Relaxed surfaces of TiHfN2 (I41/amd)

Miller indices refer to the conventional cell with roughly a = 4.4 Å, c = 8.8 Å. A slab's termination, or an adsorbate's site, needn't be the most stable one. Unless it was free, the lattice is the bulk crystal's, which may come from another functional.

A (001) slab (4 Hf, 8 N and 4 Ti atoms), relaxed in RPBE:
16
Lattice="4.4507 0 0 0 4.4507 0 0 0 21.6911" pbc="T T F"
N 0 0 7.485
N 2.225 2.225 7.452
Hf 2.225 0 7.573
Ti 0 2.225 7.704
N 2.225 0 9.672
N 0 2.225 9.702
Hf 0 0 9.788
Ti 2.225 2.225 9.767
Ti 2.225 0 11.925
Hf 0 2.225 11.903
N 0 0 11.989
N 2.225 2.225 12.019
Ti 0 0 13.987
Hf 2.225 2.225 14.118
N 2.225 0 14.239
N 0 2.225 14.206

A (001) slab with H added as an adsorbate (1 H, 8 Hf, 16 N and 8 Ti atoms), relaxed in RPBE with the first 16 atoms held:
33
Lattice="4.4507 4.4507 0 -4.4507 4.4507 0 0 0 21.6911" pbc="T T F"
N 0 0 6.235
N -2.225 2.225 6.202
N 2.225 2.225 6.202
N 0 4.451 6.235
Hf -2.225 4.451 6.323
Hf 2.225 4.451 6.323
Ti 0 2.225 6.454
Ti 0 6.676 6.454
N -2.225 4.451 8.422
N 2.225 4.451 8.422
Hf 0 0 8.538
Ti -2.225 2.225 8.517
N 0 2.225 8.452
Ti 2.225 2.225 8.517
Hf 0 4.451 8.538
N 0 6.676 8.452
N 0 0 10.746
Hf 0.044 2.225 10.677
Ti 2.225 4.379 10.682
Ti -2.225 4.522 10.682
N 0 4.451 10.746
Hf -0.044 6.676 10.677
N -2.225 2.225 10.78
N 2.225 2.225 10.759
Ti 0 0 12.745
Ti 0 4.451 12.745
Hf -2.225 2.225 12.857
N -0.004 2.225 12.936
N 2.225 4.449 12.92
N -2.226 4.452 12.92
N 0.003 6.676 12.936
Hf 2.225 2.225 13.198
H 2.224 2.225 15.092

A (001) slab with H added as an adsorbate (1 H, 8 Hf, 16 N and 8 Ti atoms), relaxed in RPBE with the first 16 atoms held:
33
Lattice="4.4507 4.4507 0 -4.4507 4.4507 0 0 0 21.6911" pbc="T T F"
N 0 0 6.235
N -2.225 2.225 6.202
N 2.225 2.225 6.202
N 0 4.451 6.235
Hf -2.225 4.451 6.323
Hf 2.225 4.451 6.323
Ti 0 2.225 6.454
Ti 0 6.676 6.454
N -2.225 4.451 8.422
N 2.225 4.451 8.422
Hf 0 0 8.538
Ti -2.225 2.225 8.517
N 0 2.225 8.452
Ti 2.225 2.225 8.517
Hf 0 4.451 8.538
N 0 6.676 8.452
N 0 0 10.742
Hf 0 2.2 10.666
Ti -2.254 4.451 10.69
N 0 4.451 10.747
Ti 2.254 4.451 10.69
Hf 0 6.701 10.666
N -2.225 2.225 10.797
N 2.225 2.225 10.797
Ti 0 4.451 12.725
Ti 0 0 12.937
Hf -2.225 2.225 12.904
Hf 2.225 2.225 12.904
N 0 2.253 12.931
N -2.197 4.451 12.932
N 2.197 4.451 12.932
N 0 6.649 12.931
H 0 0 14.728
